Relaxed surfaces of BaHfV2O8 (C2/m)

Miller indices refer to the conventional cell with roughly a = 8.9 Å, b = 5.5 Å, c = 8.1 Å, beta = 93.0°. A slab's termination, or an adsorbate's site, needn't be the most stable one. Unless it was free, the lattice is the bulk crystal's, which may come from another functional.

A (001) slab (4 Ba, 4 Hf, 32 O and 8 V atoms), relaxed in r2SCAN with the first 22 atoms held:
48
Lattice="5.2822 0 0 0.8786 9.6028 0 0 0 31.2686" pbc="T T F"
O 4.422 3.941 12.265
O 2.22 8.742 12.265
O 0.182 1.554 13.271
O 1.744 3.988 13.271
O 3.263 6.355 13.271
O 4.824 8.789 13.271
V 5.44 3.288 13.454
V 3.238 8.089 13.454
O 4.907 3.629 14.981
O 2.706 8.431 14.981
Ba 4.787 0.318 15.634
Ba 2.585 5.119 15.634
O 2.465 1.808 16.287
O 5.545 6.609 16.287
V 1.932 2.149 17.815
V 5.013 6.951 17.815
O 0.346 1.449 17.998
O 1.908 3.883 17.998
O 3.427 6.25 17.998
O 4.988 8.684 17.998
O 2.95 1.496 19.003
O 0.748 6.298 19.003
Ba 5.949 9.567 8.221
O 5.783 6.946 8.397
O 2.764 1.245 8.559
V 5.325 6.793 9.992
V 2.272 1.85 10.071
O 3.832 6.005 10.242
O 0.644 1.216 10.273
O 2.284 3.545 10.253
O 5.203 8.497 10.384
O 1.178 6.085 11.046
O 3.245 1.254 11.306
Hf 2.763 4.992 11.673
Hf 4.951 0.217 11.84
Hf 2.421 5.22 19.429
Hf 4.609 0.445 19.595
O 4.127 4.182 19.963
O 1.79 8.955 20.223
O 3.047 6.543 20.884
O 5.088 1.892 21.015
O 1.446 4.221 20.995
O 4.419 9.034 21.026
V 5.1 3.586 21.198
V 2.926 8.247 21.277
O 4.608 4.192 22.71
O 2.468 8.093 22.871
Ba 2.302 5.472 23.048

A (11-2) slab (4 Ba, 4 Hf, 32 O and 8 V atoms), relaxed in r2SCAN with the first 20 atoms held:
48
Lattice="5.2822 0 0 -1.2087 12.1659 0 0 0 28.1596" pbc="T T F"
O 1.195 5.453 12.045
O 0.53 2.562 12.256
V -0.391 6.11 12.349
Hf 2.202 3.706 12.554
Ba 4.239 9.789 12.554
V 4.794 1.302 12.758
O 3.874 4.851 12.851
O 3.208 1.959 13.062
O -0.366 7.332 13.592
O 1.279 10.524 14.005
O 0.045 0.595 14.155
O 1.689 3.787 14.567
O 3.397 9.16 15.097
O 2.732 6.268 15.309
V 1.811 9.817 15.401
Ba 2.367 1.33 15.606
Hf 4.404 7.412 15.606
V 1.714 5.008 15.811
O 0.793 8.557 15.903
O 0.128 5.665 16.115
O 2.389 3.74 8.022
O 1.294 8.425 8.696
O 2.595 10.933 8.896
O 4.112 1.71 8.972
O 1.437 1.282 9.115
V 2.623 2.543 9.12
Hf 5.182 0.051 9.554
Ba 2.083 6.126 9.554
V 1.476 9.789 9.631
O -0.065 10.619 9.942
O 2.632 3.495 10.606
O 4.367 6.762 10.913
O 2.045 9.251 11.117
O 4.746 0.079 11.498
O 1.859 11.04 16.661
O 4.56 1.867 17.043
O 2.239 4.357 17.246
O 3.973 7.623 17.554
O 1.388 0.5 18.218
V 5.129 1.33 18.528
Ba 4.523 4.992 18.606
Hf 1.423 11.067 18.606
V 3.982 8.576 19.04
O -0.114 9.837 19.045
O 2.493 9.408 19.188
O 4.01 0.186 19.264
O 0.03 2.694 19.463
O 4.216 7.378 20.138
